Relaxed structures: MoSeTe on PtSSe

In the stack, the two sheets are strained by up to about 3% to share a cell.

The stack (Mo13Pt12S12Se25Te13), relaxed in r2SCAN+rVV10:
75
Lattice="12.4186 0 0 -6.2093 10.7549 0 0 0 23.7342" pbc="T T F"
S 2.069 -0.001 6.989
S 8.278 0 6.989
S -1.035 1.792 6.99
S 5.174 1.791 6.989
S 2.07 3.586 6.989
S 8.279 3.585 6.989
S -1.035 5.378 6.989
S 5.174 5.378 6.989
S -4.138 7.169 6.989
S 2.07 7.17 6.989
S -1.035 8.962 6.988
S 5.175 8.963 6.989
Pt 0 0 8.225
Pt 6.209 0 8.223
Pt 3.104 1.792 8.221
Pt 9.315 1.793 8.222
Pt 0 3.585 8.223
Pt 6.209 3.584 8.219
Pt -3.103 5.377 8.222
Pt 3.104 5.378 8.222
Pt 0 7.17 8.222
Pt 6.209 7.171 8.22
Pt -3.105 8.962 8.222
Pt 3.104 8.964 8.222
Se 10.348 -0.001 9.591
Se 1.034 1.794 9.591
Se 7.24 1.789 9.587
Se 4.137 3.588 9.584
Se 10.349 3.583 9.589
Se 1.034 5.381 9.59
Se 7.246 5.375 9.583
Se -2.067 7.169 9.591
Se 4.142 7.174 9.586
Se -5.17 8.961 9.589
Se 1.034 8.963 9.592
Se -2.071 10.754 9.591
Te 2.223 0.72 13.281
Te 11.296 1.55 13.28
Te 7.955 2.379 13.286
Te 4.613 3.201 13.289
Te 1.266 4.029 13.282
Te -2.079 4.862 13.282
Te 6.995 5.688 13.291
Te 3.65 6.509 13.287
Te 0.309 7.339 13.279
Te -3.035 8.17 13.281
Te 6.038 8.994 13.283
Te 2.697 9.82 13.28
Te -0.642 10.648 13.28
Mo 0.31 0.17 15.127
Mo 9.386 0.997 15.127
Mo 6.043 1.824 15.129
Mo 2.698 2.651 15.128
Mo -0.646 3.479 15.127
Mo 8.431 4.308 15.129
Mo 5.086 5.133 15.131
Mo 1.742 5.96 15.128
Mo -1.601 6.789 15.127
Mo 7.474 7.617 15.129
Mo 4.13 8.442 15.128
Mo 0.788 9.27 15.127
Mo -2.555 10.098 15.127
Se 2.22 0.721 16.728
Se 11.296 1.549 16.728
Se 7.953 2.377 16.728
Se 4.609 3.203 16.728
Se 1.265 4.03 16.729
Se -2.078 4.858 16.728
Se 6.997 5.685 16.728
Se 3.653 6.513 16.728
Se 0.31 7.34 16.728
Se -3.034 8.167 16.728
Se 6.042 8.995 16.728
Se 2.698 9.822 16.728
Se -0.645 10.649 16.728
